Relaxed crystal structures

CuAlSn2O6 (P42/mnm), relaxed in r2SCAN+rVV10:
{"group": "P4_2/mnm", "cell": {"a": 5.105, "c": 8.463}, "sites": [["Cu", "2a", 0, 0, 0], ["Al", "2b", 0, 0, 0.5], ["Sn", "4d", 0, 0.5, 0.25], ["O", "4f", 0.2515, 0.2515, 0], ["O", "8j", 0.1905, 0.1905, 0.3409]]}

CuAlSn2O6 (Pc), relaxed in r2SCAN+rVV10:
{"group": "Pn", "cell": {"a": 4.69, "b": 16.771, "c": 3.166, "beta": 89.99}, "sites": [["Sn", "2a", 0.5, 0.0719, 0.5], ["Sn", "2a", -0.0003, 0.2163, 0], ["Al", "2a", 0.4798, 0.3305, 0.4984], ["Cu", "2a", 0.7974, 0.4981, 0.7359], ["O", "2a", 0.298, 0.018, 0], ["O", "2a", 0.7005, 0.1274, 0], ["O", "2a", 0.2036, 0.1631, 0.4998], ["O", "2a", 0.8014, 0.2731, 0.5006], ["O", "2a", 0.3172, 0.3029, -0.0017], ["O", "2a", 0.547, 0.4305, 0.475]]}

CuAlSn2O6 (C2/m), relaxed in r2SCAN+rVV10:
{"group": "C2/m", "cell": {"a": 23.336, "b": 3.199, "c": 6.606, "beta": 110.69}, "sites": [["Sn", "4i", 0.0787, 0, 0.8548], ["Sn", "4i", 0.5742, 0, 0.3458], ["Al", "4i", 0.2039, 0, 0.3216], ["Cu", "4i", 0.2153, 0, 0.853], ["O", "4i", 0.5659, 0, 0.0306], ["O", "4i", 0.5871, 0, 0.6664], ["O", "4i", 0.0156, 0, 0.2992], ["O", "4i", 0.1361, 0, 0.3924], ["O", "4i", 0.169, 0, 1.0291], ["O", "4i", 0.7433, 0, 0.3503]]}

CuGaSn2O6 (C2/m), no spin, relaxed in r2SCAN+rVV10:
{"group": "C2/m", "cell": {"a": 23.836, "b": 3.206, "c": 6.653, "beta": 110.4}, "sites": [["Sn", "4i", 0.0765, 0, 0.8502], ["Sn", "4i", 0.5728, 0, 0.3436], ["Ga", "4i", 0.2008, 0, 0.3119], ["Cu", "4i", 0.214, 0, 0.8514], ["O", "4i", 0.5665, 0, 0.0313], ["O", "4i", 0.5826, 0, 0.66], ["O", "4i", 0.0155, 0, 0.2936], ["O", "4i", 0.1335, 0, 0.3962], ["O", "4i", 0.1652, 0, 1.0121], ["O", "4i", 0.7444, 0, 0.3429]]}

CuAlSn2O6 (C2/m), relaxed in r2SCAN+rVV10:
{"group": "C2/m", "cell": {"a": 87.221, "b": 3.118, "c": 6.681, "beta": 93.79}, "sites": [["Sn", "4i", 0.0193, 0, 0.2678], ["Sn", "4i", 0.5196, 0, 0.7679], ["Sn", "4i", 0.0586, 0, 0.8049], ["Sn", "4i", 0.5582, 0, 0.3039], ["Sn", "4i", 0.0969, 0, 0.344], ["Sn", "4i", 0.5976, 0, 0.8428], ["Sn", "4i", 0.1366, 0, 0.8933], ["Sn", "4i", 0.6355, 0, 0.3858], ["Al", "4i", 0.1686, 0, 0.2333], ["Al", "4i", 0.6915, 0, 0.4672], ["Al", "4i", 0.2151, 0, 0.6762], ["Al", "4i", 0.7383, 0, 0.8921], ["Cu", "4i", 0.1701, 0, 0.7522], ["Cu", "4i", 0.6906, 0, 0.9592], ["Cu", "4i", 0.215, 0, 0.1746], ["Cu", "4i", 0.7384, 0, 0.3924], ["O", "4i", 0.5191, 0, 0.4628], ["O", "4i", 0.5197, 0, 0.0729], ["O", "4i", 0.0044, 0, 0.7576], ["O", "4i", 0.0348, 0, 0.7775], ["O", "4i", 0.5579, 0, -0.001], ["O", "4i", 0.5589, 0, 0.6094], ["O", "4i", 0.043, 0, 0.2949], ["O", "4i", 0.0734, 0, 0.31], ["O", "4i", 0.596, 0, 0.537], ["O", "4i", 0.5982, 0, 0.1492], ["O", "4i", 0.0823, 0, 0.8382], ["O", "4i", 0.1128, 0, 0.8391], ["O", "4i", 0.6331, 0, 0.0801], ["O", "4i", 0.639, 0, 0.693], ["O", "4i", 0.1205, 0, 0.395], ["O", "4i", 0.1508, 0, 0.3602], ["O", "4i", 0.1596, 0, 0.981], ["O", "4i", 0.6801, 0, 0.2094], ["O", "4i", 0.2055, 0, 0.4154], ["O", "4i", 0.7288, 0, 0.6337], ["O", "4i", 0.1789, 0, 0.5057], ["O", "4i", 0.7016, 0, 0.722], ["O", "4i", 0.2247, 0, 0.9345], ["O", "4i", 0.748, 0, 0.1502]]}

CuAlSn2O6 (C2/m), relaxed in r2SCAN+rVV10:
{"group": "C2/m", "cell": {"a": 5.211, "b": 8.939, "c": 15.176, "beta": 96.64}, "sites": [["Al", "2a", 0, 0, 0], ["Al", "4g", 0, 0.3315, 0], ["Sn", "4i", 0.7178, 0, 0.1674], ["Sn", "8j", 0.7663, 0.3327, 0.3078], ["Cu", "2d", 0.5, 0, 0.5], ["Cu", "4h", 0, 0.1727, 0.5], ["O", "4i", 0.3998, 0, 0.0708], ["O", "8j", 0.3422, 0.3465, 0.0591], ["O", "4i", 0.0828, 0, 0.2265], ["O", "8j", 0.0668, 0.3258, 0.2276], ["O", "4i", 0.443, 0, 0.378], ["O", "8j", 0.4646, 0.3275, 0.3783]]}

CuAlSn2O6 (Pc), relaxed in r2SCAN+rVV10:
{"group": "Pc", "cell": {"a": 32.529, "b": 5.693, "c": 5.128, "beta": 93.04}, "sites": [["Sn", "2a", 0.2584, 0.1661, 0.336], ["Sn", "2a", 0.1844, 0.6701, 0.3141], ["Sn", "2a", 0.1107, 0.1707, 0.2886], ["Sn", "2a", 0.0368, 0.6708, 0.264], ["Sn", "2a", 0.963, 0.1708, 0.2391], ["Sn", "2a", 0.8892, 0.6707, 0.2141], ["Sn", "2a", 0.8155, 0.1701, 0.1899], ["Sn", "2a", 0.7415, 0.6661, 0.162], ["Al", "2a", 0.3175, 0.6523, 0.3562], ["Al", "2a", 0.6824, 0.1523, 0.1425], ["Al", "2a", 0.4997, 0.3739, 0.7596], ["Al", "2a", 0.5002, 0.8739, 0.7612], ["Cu", "2a", 0.4128, 0.4315, 0.4013], ["Cu", "2a", 0.4145, 0.8561, 0.4023], ["Cu", "2a", 0.587, 0.9314, 0.1287], ["Cu", "2a", 0.5854, 0.3559, 0.1264], ["O", "2a", 0.2919, 0.8847, 0.5124], ["O", "2a", 0.2995, 0.3935, 0.5221], ["O", "2a", 0.2194, 0.3967, 0.1526], ["O", "2a", 0.2247, 0.8937, 0.1536], ["O", "2a", 0.1452, 0.8968, 0.4732], ["O", "2a", 0.151, 0.3954, 0.4731], ["O", "2a", 0.0711, 0.3966, 0.1032], ["O", "2a", 0.077, 0.8956, 0.1064], ["O", "2a", 0.997, 0.8961, 0.4223], ["O", "2a", 0.0029, 0.3961, 0.4242], ["O", "2a", 0.9229, 0.3956, 0.0545], ["O", "2a", 0.9288, 0.8966, 0.0553], ["O", "2a", 0.8489, 0.8954, 0.3715], ["O", "2a", 0.8547, 0.3968, 0.3755], ["O", "2a", 0.7752, 0.3937, 0.0023], ["O", "2a", 0.7805, 0.8968, 0.0049], ["O", "2a", 0.7004, 0.8935, 0.3205], ["O", "2a", 0.7079, 0.3847, 0.3158], ["O", "2a", 0.3696, 0.6613, 0.4016], ["O", "2a", 0.6303, 0.1612, 0.1527], ["O", "2a", 0.47, 0.3713, 0.4155], ["O", "2a", 0.4715, 0.8815, 0.417], ["O", "2a", 0.5283, 0.3814, 0.1035], ["O", "2a", 0.5299, 0.8713, 0.1053]]}

CuAlSn2O6 (P1), relaxed in r2SCAN+rVV10:
{"group": "P1", "cell": {"a": 4.785, "b": 62.783, "c": 3.11, "alpha": 90.01, "beta": 89.91, "gamma": 91.49}, "sites": [["Sn", "1a", 0.506, 0.0191, 0.5], ["Sn", "1a", 0.0189, 0.0573, 0], ["Sn", "1a", 0.5321, 0.0956, 0.5001], ["Sn", "1a", 0.0449, 0.1338, 0.0001], ["Sn", "1a", 0.5581, 0.172, 0.5001], ["Sn", "1a", 0.0709, 0.2103, 0.0002], ["Sn", "1a", 0.5841, 0.2485, 0.5002], ["Sn", "1a", 0.0965, 0.2869, 0.0004], ["Sn", "1a", 0.993, -0.0191, 0], ["Sn", "1a", 0.4799, -0.0574, 0.4999], ["Sn", "1a", 0.9671, -0.0956, -0.0001], ["Sn", "1a", 0.4539, -0.1338, 0.4999], ["Sn", "1a", 0.9411, -0.1721, -0.0002], ["Sn", "1a", 0.4279, -0.2103, 0.4998], ["Sn", "1a", 0.9151, -0.2485, -0.0002], ["Sn", "1a", 0.4014, -0.2869, 0.4998], ["Al", "1a", 0.5901, 0.3172, 0.4987], ["Al", "1a", 0.8744, -0.3172, 0.998], ["Al", "1a", 0.2679, 0.4109, 0.736], ["Al", "1a", 0.7682, 0.4109, 0.2354], ["Al", "1a", 0.4881, -0.411, 0.2356], ["Al", "1a", 0.9885, -0.4109, 0.735], ["Al", "1a", 0.9575, 0.5, 0.7355], ["Al", "1a", 0.4576, 0.5, 0.2355], ["Cu", "1a", 0.896, 0.3662, 0.6751], ["Cu", "1a", 0.4539, 0.3665, 0.2949], ["Cu", "1a", 0.1467, -0.3662, 0.1746], ["Cu", "1a", 0.7044, -0.3666, 0.7944], ["Cu", "1a", 0.6134, 0.4554, 0.7351], ["Cu", "1a", 0.1118, 0.4555, 0.2364], ["Cu", "1a", 0.803, -0.4554, 0.2346], ["Cu", "1a", 0.3017, -0.4555, 0.7359], ["O", "1a", 0.3044, 0.0043, 0.0002], ["O", "1a", 0.7074, 0.034, -0.0002], ["O", "1a", 0.2108, 0.0425, 0.4998], ["O", "1a", 0.828, 0.0723, 0.5003], ["O", "1a", 0.3299, 0.0808, 0.0003], ["O", "1a", 0.7329, 0.1106, -0.0001], ["O", "1a", 0.2374, 0.1191, 0.4999], ["O", "1a", 0.8545, 0.1488, 0.5004], ["O", "1a", 0.3552, 0.1574, 0.0004], ["O", "1a", 0.7584, 0.1872, -0.0001], ["O", "1a", 0.2642, 0.1957, 0.5], ["O", "1a", 0.8815, 0.2255, 0.5005], ["O", "1a", 0.3809, 0.234, 0.0005], ["O", "1a", 0.7833, 0.2639, 0.0001], ["O", "1a", 0.2903, 0.2723, 0.4999], ["O", "1a", 0.9047, 0.3022, 0.5011], ["O", "1a", 0.4217, 0.3097, -0.0013], ["O", "1a", 0.8014, -0.0043, 0.5002], ["O", "1a", 0.1843, -0.034, 0.4997], ["O", "1a", 0.6819, -0.0426, -0.0003], ["O", "1a", 0.2788, -0.0723, 0.0002], ["O", "1a", 0.7749, -0.0808, 0.5001], ["O", "1a", 0.1578, -0.1106, 0.4996], ["O", "1a", 0.6564, -0.1191, -0.0004], ["O", "1a", 0.2533, -0.1489, 0.0001], ["O", "1a", 0.7482, -0.1574, 0.5001], ["O", "1a", 0.1312, -0.1872, 0.4996], ["O", "1a", 0.6311, -0.1957, -0.0004], ["O", "1a", 0.2281, -0.2255, 0], ["O", "1a", 0.7218, -0.234, 0.5], ["O", "1a", 0.1038, -0.2639, 0.4996], ["O", "1a", 0.605, -0.2724, -0.0006], ["O", "1a", 0.1991, -0.3023, 0.0005], ["O", "1a", 0.7111, -0.3097, 0.4981], ["O", "1a", 0.6679, 0.3438, 0.4732], ["O", "1a", 0.934, -0.3438, 0.9725], ["O", "1a", 0.9343, 0.3958, 0.7407], ["O", "1a", 0.4259, 0.396, 0.2321], ["O", "1a", 0.1648, -0.3959, 0.2403], ["O", "1a", 0.6562, -0.3961, 0.7317], ["O", "1a", 0.6063, 0.4259, 0.7347], ["O", "1a", 0.1045, 0.4261, 0.2367], ["O", "1a", 0.8163, -0.4259, 0.2343], ["O", "1a", 0.3143, -0.4261, 0.7362], ["O", "1a", 0.6201, 0.4849, 0.7357], ["O", "1a", 0.1198, 0.485, 0.2358], ["O", "1a", 0.7951, -0.485, 0.2352], ["O", "1a", 0.2953, -0.485, 0.7353]]}
